Relaxed surfaces of MnTa2O6 (P42/mnm)

Miller indices refer to the conventional cell with roughly a = 4.8 Å, c = 9.3 Å. A slab's termination, or an adsorbate's site, needn't be the most stable one. Unless it was free, the lattice is the bulk crystal's, which may come from another functional.

A (110) slab (16 Mn, 96 O and 32 Ta atoms), relaxed in r2SCAN+U:
144
Lattice="9.3173 0 0 0 13.5204 0 0 0 27.8398" pbc="T T F"
O 1.709 3.379 7.36
O 4.659 3.381 7.412
O 7.608 3.379 7.36
O 1.709 10.139 7.36
O 4.659 10.142 7.412
O 7.608 10.139 7.36
Mn 0 3.38 8.422
Mn 0 10.141 8.422
Ta 3.084 3.38 8.527
Ta 6.233 3.38 8.527
Ta 3.084 10.141 8.527
Ta 6.233 10.141 8.527
O 2.927 1.317 8.681
O 6.39 1.317 8.681
O 2.928 5.442 8.682
O 6.39 5.442 8.682
O 0 5.542 8.748
O 2.927 8.078 8.681
O 6.39 8.078 8.681
O 2.928 12.202 8.682
O 6.39 12.202 8.682
O 0 12.302 8.748
O 0 1.219 8.752
O 0 7.979 8.752
Mn 4.659 0.001 9.015
Mn 4.659 6.761 9.015
Ta 1.562 0 9.087
Ta 7.755 0 9.087
Ta 1.562 6.76 9.087
Ta 7.755 6.76 9.087
O 4.659 3.377 9.932
O 4.659 10.137 9.932
O 1.726 3.38 10.146
O 7.591 3.38 10.146
O 1.726 10.14 10.146
O 7.591 10.14 10.146
O 1.634 -0.001 10.916
O 7.683 -0.001 10.916
O 1.634 6.76 10.916
O 7.683 6.76 10.916
O 4.659 0 11.087
O 4.659 6.76 11.087
Mn 4.659 3.379 11.945
Mn 4.659 10.139 11.945
Ta 1.562 3.38 12.015
Ta 7.755 3.38 12.015
Ta 1.562 10.14 12.015
Ta 7.755 10.14 12.015
O 2.951 1.958 12.193
O 6.366 1.958 12.193
O 0 2.129 12.162
O 0 4.631 12.161
O 2.952 4.802 12.192
O 6.366 4.802 12.192
O 2.951 8.718 12.193
O 6.366 8.718 12.193
O 0 8.889 12.162
O 0 11.391 12.161
O 2.952 11.562 12.192
O 6.366 11.562 12.192
Ta 3.115 -0.001 12.406
Ta 6.202 -0.001 12.406
Ta 3.115 6.76 12.406
Ta 6.202 6.76 12.406
Mn 0 0 12.498
Mn 0 6.76 12.498
O 4.659 0 13.618
O 4.659 6.76 13.618
O 1.714 -0.001 13.712
O 7.603 -0.001 13.712
O 1.714 6.76 13.712
O 7.603 6.76 13.712
O 1.714 3.381 14.127
O 7.603 3.381 14.127
O 1.714 10.141 14.127
O 7.603 10.141 14.127
O 4.659 3.38 14.221
O 4.659 10.141 14.221
Mn 0 3.381 15.342
Mn 0 10.141 15.342
Ta 3.115 3.38 15.434
Ta 6.202 3.38 15.434
Ta 3.115 10.141 15.434
Ta 6.202 10.141 15.434
O 2.951 1.422 15.646
O 6.366 1.422 15.646
O 2.951 5.339 15.647
O 6.366 5.339 15.647
O 2.951 8.182 15.646
O 6.366 8.182 15.646
O 2.951 12.099 15.647
O 6.366 12.099 15.647
O 0 1.251 15.677
O 0 5.51 15.677
O 0 8.012 15.677
O 0 12.27 15.677
Ta 1.562 0 15.825
Ta 7.755 0 15.825
Ta 1.562 6.761 15.825
Ta 7.755 6.761 15.825
Mn 4.659 0 15.893
Mn 4.659 6.76 15.893
O 4.659 3.38 16.752
O 4.659 10.14 16.752
O 1.634 3.38 16.923
O 7.683 3.38 16.923
O 1.634 10.14 16.923
O 7.683 10.14 16.923
O 1.725 0.001 17.693
O 7.592 0.001 17.693
O 1.725 6.761 17.693
O 7.592 6.761 17.693
O 4.659 0.001 17.906
O 4.659 6.761 17.906
Ta 1.562 3.381 18.752
Mn 4.659 3.379 18.824
Ta 7.755 3.381 18.752
Ta 1.562 10.141 18.752
Mn 4.659 10.14 18.824
Ta 7.755 10.141 18.752
O 0 2.163 19.089
O 0 4.599 19.089
O 0 8.923 19.089
O 0 11.359 19.089
O 2.927 2.063 19.158
O 6.39 2.063 19.158
O 2.928 4.698 19.157
O 6.389 4.698 19.157
O 2.927 8.823 19.158
O 6.39 8.823 19.158
O 2.928 11.458 19.157
O 6.389 11.458 19.157
Ta 3.084 0 19.312
Ta 6.233 0 19.312
Ta 3.084 6.761 19.312
Ta 6.233 6.761 19.312
Mn 0 0.001 19.417
Mn 0 6.761 19.417
O 4.659 0 20.426
O 4.659 6.761 20.426
O 1.709 0 20.479
O 7.608 0 20.479
O 1.709 6.76 20.479
O 7.608 6.76 20.479

A (100) slab (8 Mn, 48 O and 16 Ta atoms), relaxed in r2SCAN+U:
72
Lattice="4.7802 0 0 0 9.3173 0 0 0 33.6102" pbc="T T F"
O 2.857 2.891 7.335
O 2.857 6.427 7.335
O 3.258 0 7.585
Mn 2.474 4.659 8.269
Ta 2.529 1.54 8.499
Ta 2.529 7.777 8.499
O 1.288 0 9.096
O 1.272 2.915 9.368
O 1.272 6.403 9.368
O 3.763 1.678 9.893
O 3.763 7.639 9.893
O 3.881 4.659 9.956
Mn 0.112 0 10.834
Ta 0.062 3.124 10.826
Ta 0.062 6.193 10.826
O 0.947 4.659 11.698
O 1.034 1.698 11.808
O 1.034 7.62 11.808
O 3.418 2.963 12.238
O 3.418 6.355 12.238
O 3.325 0 12.33
Ta 2.444 1.562 13.216
Mn 2.456 4.659 13.235
Ta 2.444 7.755 13.216
O 1.546 0 14.095
O 1.44 2.967 14.202
O 1.44 6.35 14.202
O 3.831 1.694 14.626
O 3.831 7.623 14.626
O 3.944 4.659 14.733
Mn 0.052 0 15.607
Ta 0.054 3.095 15.611
Ta 0.054 6.222 15.611
O 0.938 4.659 16.492
O 1.043 1.694 16.596
O 1.043 7.623 16.596
O 3.433 2.965 17.015
O 3.433 6.352 17.015
O 3.328 0 17.119
Ta 2.444 1.563 18
Mn 2.442 4.659 18.004
Ta 2.444 7.754 18
O 1.554 0 18.878
O 1.441 2.965 18.985
O 1.441 6.353 18.985
O 3.83 1.691 19.409
O 3.83 7.626 19.409
O 3.936 4.659 19.515
Mn 0.066 0 20.376
Ta 0.054 3.096 20.394
Ta 0.054 6.221 20.394
O 0.934 4.659 21.281
O 1.028 1.696 21.373
O 1.028 7.621 21.373
O 3.424 2.961 21.803
O 3.424 6.356 21.803
O 3.337 0 21.913
Ta 2.452 1.535 22.784
Mn 2.502 4.659 22.777
Ta 2.452 7.783 22.784
O 1.491 0 23.655
O 1.373 2.98 23.718
O 1.373 6.337 23.718
O 3.662 1.744 24.242
O 3.662 7.573 24.242
O 3.679 4.659 24.514
Ta 0.139 3.118 25.112
Ta 0.139 6.199 25.112
Mn 0.084 0 25.341
O 0.868 4.659 26.026
O 0.467 1.768 26.276
O 0.467 7.549 26.276
